Relaxed surfaces of Co2NiGe3 (C2/m)

Miller indices refer to the conventional cell with roughly a = 11.6 Å, b = 11.4 Å, c = 4.9 Å, beta = 101.1°. A slab's termination, or an adsorbate's site, needn't be the most stable one. Unless it was free, the lattice is the bulk crystal's, which may come from another functional.

A (100) slab (16 Co, 24 Ge and 8 Ni atoms), relaxed in r2SCAN with the first 24 atoms held:
48
Lattice="4.8977 0 0 0 11.2257 0 0 0 24.0891" pbc="T T F"
Ge 4.007 0 5.864
Ge 4.024 3.779 5.92
Ge 4.024 7.446 5.92
Co 1.576 0 6.278
Ni 1.599 3.715 6.284
Ni 1.599 7.511 6.284
Ni 0.092 1.868 7.133
Co 0.107 5.613 7.132
Ni 0.092 9.358 7.133
Ge 2.575 1.833 7.268
Ge 2.57 5.613 7.265
Ge 2.575 9.392 7.268
Ge 0.246 0 8.647
Ge 0.219 3.753 8.636
Ge 0.219 7.473 8.636
Co 1.432 1.892 9.381
Co 3.88 1.863 9.381
Co 1.432 5.613 9.381
Co 3.88 5.613 9.381
Co 1.432 9.334 9.381
Co 3.88 9.363 9.381
Ge 2.617 0 10.114
Ge 2.645 3.753 10.125
Ge 2.645 7.473 10.125
Ge 0.234 1.83 11.508
Ge 0.247 5.613 11.485
Ge 0.234 9.396 11.508
Ni 2.672 1.873 11.627
Co 2.675 5.613 11.604
Ni 2.672 9.352 11.627
Ni 1.163 3.727 12.845
Ni 1.163 7.499 12.845
Co 1.163 0 12.892
Ge 3.577 0 12.997
Ge 3.583 3.798 12.983
Ge 3.583 7.428 12.983
Ge 1.172 1.865 14.507
Ge 1.172 9.361 14.507
Ge 1.177 5.613 14.58
Co 4.783 0 15.017
Co 4.797 3.74 15
Co 4.797 7.485 15
Co 2.419 0 15.091
Co 2.419 3.735 15.07
Co 2.419 7.49 15.07
Ge 3.633 1.877 15.7
Ge 3.636 5.613 15.7
Ge 3.633 9.349 15.7

A (100) slab (16 Co, 24 Ge and 8 Ni atoms), relaxed in r2SCAN with the first 24 atoms held:
48
Lattice="4.8977 0 0 0 11.2257 0 0 0 24.0891" pbc="T T F"
Ge 3.681 1.874 5.9
Ge 3.683 5.613 5.901
Ge 3.681 9.351 5.9
Co 2.464 0 6.519
Co 2.466 3.733 6.532
Co 2.466 7.493 6.532
Co 4.838 0 6.58
Co 4.848 3.74 6.586
Co 4.848 7.486 6.586
Ge 1.228 5.613 7.048
Ge 1.221 1.863 7.114
Ge 1.221 9.362 7.114
Ge 3.632 0 8.588
Ge 3.638 3.791 8.606
Ge 3.638 7.435 8.606
Co 1.197 0 8.748
Ni 1.192 3.73 8.755
Ni 1.192 7.496 8.755
Ni 2.689 1.883 9.958
Co 2.683 5.613 9.965
Ni 2.689 9.342 9.958
Ge 0.243 1.822 10.107
Ge 0.249 5.613 10.125
Ge 0.243 9.403 10.107
Ge 2.624 0 11.469
Ge 2.656 3.756 11.456
Ge 2.656 7.47 11.456
Co 1.446 1.898 12.21
Co 3.893 1.859 12.204
Co 1.447 5.613 12.23
Co 3.901 5.613 12.205
Co 1.446 9.328 12.21
Co 3.893 9.366 12.204
Ge 0.273 0 12.978
Ge 0.23 3.747 12.982
Ge 0.23 7.479 12.982
Ge 2.581 1.832 14.324
Ge 2.58 5.613 14.333
Ge 2.581 9.393 14.324
Ni 0.095 1.868 14.467
Co 0.11 5.613 14.469
Ni 0.095 9.358 14.467
Co 1.579 0 15.318
Ni 1.603 3.714 15.312
Ni 1.603 7.512 15.312
Ge 4.011 0 15.74
Ge 4.027 3.778 15.685
Ge 4.027 7.447 15.685

A (100) slab with H added as an adsorbate (32 Co, 48 Ge, 1 H and 16 Ni atoms), relaxed in r2SCAN with the first 48 atoms held:
97
Lattice="9.7953 0 0 0 11.2257 0 0 0 24.0891" pbc="T T F"
Ge 4.007 0 5.864
Ge 8.905 0 5.864
Ge 4.024 3.779 5.92
Ge 8.922 3.779 5.92
Ge 4.024 7.446 5.92
Ge 8.922 7.446 5.92
Co 1.576 0 6.278
Co 6.474 0 6.278
Ni 1.599 3.715 6.284
Ni 6.497 3.715 6.284
Ni 1.599 7.511 6.284
Ni 6.497 7.511 6.284
Ni 0.092 1.868 7.133
Ni 4.99 1.868 7.133
Co 0.107 5.613 7.132
Co 5.004 5.613 7.132
Ni 0.092 9.358 7.133
Ni 4.99 9.358 7.133
Ge 2.575 1.833 7.268
Ge 7.472 1.833 7.268
Ge 2.57 5.613 7.265
Ge 7.468 5.613 7.265
Ge 2.575 9.392 7.268
Ge 7.472 9.392 7.268
Ge 0.246 0 8.647
Ge 5.144 0 8.647
Ge 0.219 3.753 8.636
Ge 5.116 3.753 8.636
Ge 0.219 7.473 8.636
Ge 5.116 7.473 8.636
Co 1.432 1.892 9.381
Co 3.88 1.863 9.381
Co 6.329 1.892 9.381
Co 8.778 1.863 9.381
Co 1.432 5.613 9.381
Co 3.88 5.613 9.381
Co 6.329 5.613 9.381
Co 8.778 5.613 9.381
Co 1.432 9.334 9.381
Co 6.329 9.334 9.381
Co 3.88 9.363 9.381
Co 8.778 9.363 9.381
Ge 2.617 0 10.114
Ge 7.515 0 10.114
Ge 2.645 3.753 10.125
Ge 7.542 3.753 10.125
Ge 2.645 7.473 10.125
Ge 7.542 7.473 10.125
Ge 0.232 1.821 11.5
Ge 5.134 1.832 11.508
Ge 0.24 5.619 11.472
Ge 5.144 5.605 11.486
Ge 0.232 9.405 11.497
Ge 5.136 9.4 11.507
Ni 2.669 1.879 11.632
Ni 7.574 1.873 11.631
Co 2.663 5.611 11.615
Co 7.58 5.612 11.608
Ni 2.681 9.353 11.62
Ni 7.57 9.352 11.624
Ni 1.164 3.727 12.844
Ni 6.065 3.727 12.827
Ni 1.169 7.535 12.809
Ni 6.064 7.503 12.849
Co 1.17 11.211 12.865
Co 6.064 11.22 12.891
Ge 3.59 0.003 12.993
Ge 8.474 0.001 13
Ge 3.569 3.789 12.995
Ge 8.507 3.791 12.99
Ge 3.601 7.431 12.975
Ge 8.478 7.433 12.982
Ge 1.198 1.868 14.426
Ge 1.216 5.61 14.414
Ge 6.072 1.867 14.508
Ge 1.177 9.363 14.508
Ge 6.073 9.363 14.538
Ge 6.076 5.611 14.576
Co 4.79 0.004 15.023
Co 9.697 0.015 15
Co 4.78 3.742 14.971
Co 7.335 3.737 15.029
Co 2.422 7.484 15.035
Co 4.804 7.483 15.008
Co 9.716 7.468 14.974
Co 2.423 0.006 15.063
Co 7.324 0.004 15.095
Co 9.744 3.745 15.136
Co 7.325 7.488 15.074
Co 2.399 3.738 15.252
Ge 3.639 1.872 15.732
Ge 8.542 1.878 15.709
Ge 3.637 5.621 15.725
Ge 8.552 5.617 15.696
Ge 3.631 9.349 15.689
Ge 8.553 9.347 15.673
H 1.123 3.75 16.255

A (100) slab with H added as an adsorbate (32 Co, 48 Ge, 1 H and 16 Ni atoms), relaxed in r2SCAN with the first 48 atoms held:
97
Lattice="9.7953 0 0 0 11.2257 0 0 0 24.0891" pbc="T T F"
Ge 3.681 1.874 5.9
Ge 8.579 1.874 5.9
Ge 3.683 5.613 5.901
Ge 8.58 5.613 5.901
Ge 3.681 9.351 5.9
Ge 8.579 9.351 5.9
Co 2.464 0 6.519
Co 7.362 0 6.519
Co 2.466 3.733 6.532
Co 7.363 3.733 6.532
Co 2.466 7.493 6.532
Co 7.363 7.493 6.532
Co 4.838 0 6.58
Co 9.736 0 6.58
Co 4.848 3.74 6.586
Co 9.746 3.74 6.586
Co 4.848 7.486 6.586
Co 9.746 7.486 6.586
Ge 1.228 5.613 7.048
Ge 6.126 5.613 7.048
Ge 1.221 1.863 7.114
Ge 6.119 1.863 7.114
Ge 1.221 9.362 7.114
Ge 6.119 9.362 7.114
Ge 3.632 0 8.588
Ge 8.529 0 8.588
Ge 3.638 3.791 8.606
Ge 8.536 3.791 8.606
Ge 3.638 7.435 8.606
Ge 8.536 7.435 8.606
Co 1.197 0 8.748
Co 6.095 0 8.748
Ni 1.192 3.73 8.755
Ni 6.089 3.73 8.755
Ni 1.192 7.496 8.755
Ni 6.089 7.496 8.755
Ni 2.689 1.883 9.958
Ni 7.586 1.883 9.958
Co 2.683 5.613 9.965
Co 7.581 5.613 9.965
Ni 2.689 9.342 9.958
Ni 7.586 9.342 9.958
Ge 0.243 1.822 10.107
Ge 5.14 1.822 10.107
Ge 0.249 5.613 10.125
Ge 5.146 5.613 10.125
Ge 0.243 9.403 10.107
Ge 5.14 9.403 10.107
Ge 2.626 0 11.468
Ge 7.521 0 11.466
Ge 2.652 3.757 11.452
Ge 7.552 3.757 11.455
Ge 2.652 7.469 11.452
Ge 7.552 7.468 11.455
Co 1.446 1.894 12.209
Co 3.893 1.864 12.202
Co 6.341 1.899 12.216
Co 8.787 1.868 12.204
Co 1.446 5.613 12.229
Co 3.901 5.613 12.207
Co 6.345 5.613 12.228
Co 8.8 5.613 12.205
Co 1.446 9.331 12.209
Co 6.341 9.327 12.216
Co 3.893 9.362 12.202
Co 8.787 9.358 12.204
Ge 0.247 0 12.945
Ge 5.173 0 12.953
Ge 0.231 3.744 12.989
Ge 5.131 3.748 12.988
Ge 0.231 7.482 12.989
Ge 5.131 7.477 12.988
Ge 2.58 1.848 14.316
Ge 7.487 1.823 14.326
Ge 2.581 5.613 14.329
Ge 7.479 5.613 14.332
Ge 2.58 9.377 14.316
Ge 7.487 9.402 14.326
Ni 0.114 1.836 14.467
Ni 4.985 1.862 14.474
Co 0.106 5.613 14.47
Co 5.013 5.613 14.473
Ni 0.114 9.39 14.467
Ni 4.985 9.363 14.474
Co 6.497 0 15.342
Ni 1.602 3.719 15.313
Ni 6.508 3.708 15.31
Ni 1.602 7.506 15.313
Ni 6.508 7.517 15.31
Co 1.653 0 15.403
Ge 4.047 0 15.695
Ge 4.026 3.787 15.688
Ge 8.929 3.768 15.681
Ge 4.026 7.439 15.688
Ge 8.929 7.457 15.681
Ge 8.918 0 15.764
H 2.39 0 16.745

A (100) slab with Cl added as an adsorbate (1 Cl, 32 Co, 48 Ge and 16 Ni atoms), relaxed in r2SCAN with the first 48 atoms held:
97
Lattice="9.7953 0 0 0 11.2257 0 0 0 24.0891" pbc="T T F"
Ge 4.007 0 5.864
Ge 8.905 0 5.864
Ge 4.024 3.779 5.92
Ge 8.922 3.779 5.92
Ge 4.024 7.446 5.92
Ge 8.922 7.446 5.92
Co 1.576 0 6.278
Co 6.474 0 6.278
Ni 1.599 3.715 6.284
Ni 6.497 3.715 6.284
Ni 1.599 7.511 6.284
Ni 6.497 7.511 6.284
Ni 0.092 1.868 7.133
Ni 4.99 1.868 7.133
Co 0.107 5.613 7.132
Co 5.004 5.613 7.132
Ni 0.092 9.358 7.133
Ni 4.99 9.358 7.133
Ge 2.575 1.833 7.268
Ge 7.472 1.833 7.268
Ge 2.57 5.613 7.265
Ge 7.468 5.613 7.265
Ge 2.575 9.392 7.268
Ge 7.472 9.392 7.268
Ge 0.246 0 8.647
Ge 5.144 0 8.647
Ge 0.219 3.753 8.636
Ge 5.116 3.753 8.636
Ge 0.219 7.473 8.636
Ge 5.116 7.473 8.636
Co 1.432 1.892 9.381
Co 3.88 1.863 9.381
Co 6.329 1.892 9.381
Co 8.778 1.863 9.381
Co 1.432 5.613 9.381
Co 3.88 5.613 9.381
Co 6.329 5.613 9.381
Co 8.778 5.613 9.381
Co 1.432 9.334 9.381
Co 6.329 9.334 9.381
Co 3.88 9.363 9.381
Co 8.778 9.363 9.381
Ge 2.617 0 10.114
Ge 7.515 0 10.114
Ge 2.645 3.753 10.125
Ge 7.542 3.753 10.125
Ge 2.645 7.473 10.125
Ge 7.542 7.473 10.125
Ge 5.126 1.82 11.494
Ge 0.23 1.85 11.5
Ge 0.247 5.613 11.474
Ge 5.147 5.613 11.478
Ge 0.23 9.375 11.5
Ge 5.126 9.405 11.494
Ni 2.651 1.862 11.646
Ni 7.591 1.875 11.637
Co 2.692 5.613 11.596
Co 7.57 5.613 11.604
Ni 2.651 9.364 11.646
Ni 7.591 9.351 11.637
Co 6.081 0 12.81
Ni 6.072 3.725 12.825
Ni 1.169 3.781 12.828
Ni 1.169 7.445 12.828
Ni 6.072 7.501 12.825
Co 1.161 0 12.928
Ge 3.565 0 13.026
Ge 8.506 0 13.032
Ge 3.589 3.8 12.977
Ge 8.493 3.805 12.984
Ge 3.589 7.426 12.977
Ge 8.493 7.42 12.984
Ge 1.214 1.868 14.391
Ge 6.084 1.865 14.425
Ge 1.214 9.358 14.391
Ge 6.084 9.361 14.425
Ge 6.079 5.613 14.566
Ge 1.185 5.613 14.655
Co 4.793 0 14.971
Co 7.328 0 15.049
Co 4.815 3.744 14.984
Co 9.711 3.708 14.997
Co 4.815 7.482 14.984
Co 9.711 7.518 14.997
Co 2.431 3.711 15.058
Co 7.315 3.747 15.057
Co 2.431 7.515 15.058
Co 7.315 7.479 15.057
Co 9.776 0 15.237
Co 2.374 0 15.393
Ge 3.697 1.875 15.709
Ge 8.486 1.883 15.685
Ge 3.643 5.613 15.682
Ge 8.553 5.613 15.674
Ge 8.486 9.343 15.685
Ge 3.697 9.35 15.709
Cl 1.097 0 17.199

A (100) slab with Cl added as an adsorbate (1 Cl, 32 Co, 48 Ge and 16 Ni atoms), relaxed in r2SCAN with the first 48 atoms held:
97
Lattice="9.7953 0 0 0 11.2257 0 0 0 24.0891" pbc="T T F"
Ge 3.681 1.874 5.9
Ge 8.579 1.874 5.9
Ge 3.683 5.613 5.901
Ge 8.58 5.613 5.901
Ge 3.681 9.351 5.9
Ge 8.579 9.351 5.9
Co 2.464 0 6.519
Co 7.362 0 6.519
Co 2.466 3.733 6.532
Co 7.363 3.733 6.532
Co 2.466 7.493 6.532
Co 7.363 7.493 6.532
Co 4.838 0 6.58
Co 9.736 0 6.58
Co 4.848 3.74 6.586
Co 9.746 3.74 6.586
Co 4.848 7.486 6.586
Co 9.746 7.486 6.586
Ge 1.228 5.613 7.048
Ge 6.126 5.613 7.048
Ge 1.221 1.863 7.114
Ge 6.119 1.863 7.114
Ge 1.221 9.362 7.114
Ge 6.119 9.362 7.114
Ge 3.632 0 8.588
Ge 8.529 0 8.588
Ge 3.638 3.791 8.606
Ge 8.536 3.791 8.606
Ge 3.638 7.435 8.606
Ge 8.536 7.435 8.606
Co 1.197 0 8.748
Co 6.095 0 8.748
Ni 1.192 3.73 8.755
Ni 6.089 3.73 8.755
Ni 1.192 7.496 8.755
Ni 6.089 7.496 8.755
Ni 2.689 1.883 9.958
Ni 7.586 1.883 9.958
Co 2.683 5.613 9.965
Co 7.581 5.613 9.965
Ni 2.689 9.342 9.958
Ni 7.586 9.342 9.958
Ge 0.243 1.822 10.107
Ge 5.14 1.822 10.107
Ge 0.249 5.613 10.125
Ge 5.146 5.613 10.125
Ge 0.243 9.403 10.107
Ge 5.14 9.403 10.107
Ge 2.614 0 11.46
Ge 7.522 0 11.468
Ge 2.657 3.756 11.455
Ge 7.551 3.754 11.457
Ge 2.657 7.469 11.455
Ge 7.551 7.471 11.457
Co 1.441 1.902 12.203
Co 3.886 1.856 12.207
Co 6.336 1.9 12.221
Co 8.788 1.859 12.204
Co 1.446 5.613 12.225
Co 3.9 5.613 12.207
Co 6.344 5.613 12.229
Co 8.797 5.613 12.204
Co 1.441 9.324 12.203
Co 6.336 9.325 12.221
Co 3.886 9.37 12.207
Co 8.788 9.367 12.204
Ge 5.171 0 12.926
Ge 0.284 0 12.994
Ge 0.231 3.749 12.984
Ge 5.123 3.748 12.989
Ge 0.231 7.477 12.984
Ge 5.123 7.478 12.989
Ge 2.572 1.817 14.32
Ge 7.489 1.847 14.322
Ge 2.581 5.613 14.329
Ge 7.481 5.613 14.33
Ge 2.572 9.409 14.32
Ge 7.489 9.379 14.322
Ni 0.1 1.871 14.463
Ni 4.987 1.864 14.477
Co 0.112 5.613 14.472
Co 5.008 5.613 14.475
Ni 0.1 9.355 14.463
Ni 4.987 9.362 14.477
Co 6.53 0 15.3
Ni 1.61 3.712 15.309
Ni 6.501 3.722 15.317
Ni 1.61 7.514 15.309
Ni 6.501 7.503 15.317
Co 1.558 0 15.42
Ge 4.127 0 15.681
Ge 4.022 3.785 15.698
Ge 8.928 3.776 15.686
Ge 4.022 7.44 15.698
Ge 8.928 7.45 15.686
Ge 8.902 0 15.752
Cl 2.6 0 17.481

A (100) slab with Cl added as an adsorbate (1 Cl, 32 Co, 48 Ge and 16 Ni atoms), relaxed in r2SCAN with the first 48 atoms held:
97
Lattice="9.7953 0 0 0 11.2257 0 0 0 24.0891" pbc="T T F"
Ge 3.681 1.874 5.9
Ge 8.579 1.874 5.9
Ge 3.683 5.613 5.901
Ge 8.58 5.613 5.901
Ge 3.681 9.351 5.9
Ge 8.579 9.351 5.9
Co 2.464 0 6.519
Co 7.362 0 6.519
Co 2.466 3.733 6.532
Co 7.363 3.733 6.532
Co 2.466 7.493 6.532
Co 7.363 7.493 6.532
Co 4.838 0 6.58
Co 9.736 0 6.58
Co 4.848 3.74 6.586
Co 9.746 3.74 6.586
Co 4.848 7.486 6.586
Co 9.746 7.486 6.586
Ge 1.228 5.613 7.048
Ge 6.126 5.613 7.048
Ge 1.221 1.863 7.114
Ge 6.119 1.863 7.114
Ge 1.221 9.362 7.114
Ge 6.119 9.362 7.114
Ge 3.632 0 8.588
Ge 8.529 0 8.588
Ge 3.638 3.791 8.606
Ge 8.536 3.791 8.606
Ge 3.638 7.435 8.606
Ge 8.536 7.435 8.606
Co 1.197 0 8.748
Co 6.095 0 8.748
Ni 1.192 3.73 8.755
Ni 6.089 3.73 8.755
Ni 1.192 7.496 8.755
Ni 6.089 7.496 8.755
Ni 2.689 1.883 9.958
Ni 7.586 1.883 9.958
Co 2.683 5.613 9.965
Co 7.581 5.613 9.965
Ni 2.689 9.342 9.958
Ni 7.586 9.342 9.958
Ge 0.243 1.822 10.107
Ge 5.14 1.822 10.107
Ge 0.249 5.613 10.125
Ge 5.146 5.613 10.125
Ge 0.243 9.403 10.107
Ge 5.14 9.403 10.107
Ge 2.65 7.473 11.448
Ge 2.628 0 11.471
Ge 7.518 0.003 11.469
Ge 2.658 3.756 11.459
Ge 7.554 3.752 11.454
Ge 7.552 7.471 11.458
Co 1.448 1.897 12.209
Co 3.893 1.857 12.215
Co 6.341 1.898 12.213
Co 8.791 1.859 12.208
Co 1.442 5.614 12.222
Co 3.891 5.621 12.208
Co 6.343 5.603 12.225
Co 8.795 5.611 12.205
Co 1.44 9.33 12.202
Co 6.339 9.336 12.216
Co 3.889 9.365 12.204
Co 8.788 9.37 12.206
Ge 5.136 7.476 12.939
Ge 0.278 0.005 12.982
Ge 0.235 3.744 12.981
Ge 5.121 3.751 12.99
Ge 0.235 7.48 12.989
Ge 5.169 11.222 13.005
Ge 2.586 1.83 14.332
Ge 7.484 1.835 14.327
Ge 2.587 5.631 14.33
Ge 7.478 5.587 14.329
Ge 2.594 9.383 14.318
Ge 7.48 9.419 14.324
Ni 0.106 1.872 14.474
Ni 4.994 1.878 14.479
Co 0.101 5.592 14.464
Co 5.021 5.628 14.462
Ni 4.997 9.326 14.478
Ni 0.085 9.384 14.466
Ni 1.553 7.519 15.238
Co 6.469 0.015 15.332
Ni 1.626 3.724 15.315
Ni 6.51 3.699 15.348
Ni 6.537 7.51 15.266
Co 1.595 11.218 15.325
Ge 4.042 3.802 15.692
Ge 8.935 3.773 15.696
Ge 4.061 7.444 15.721
Ge 8.92 7.445 15.661
Ge 8.914 0.01 15.753
Ge 4.021 11.213 15.757
Cl 3.637 7.441 17.892
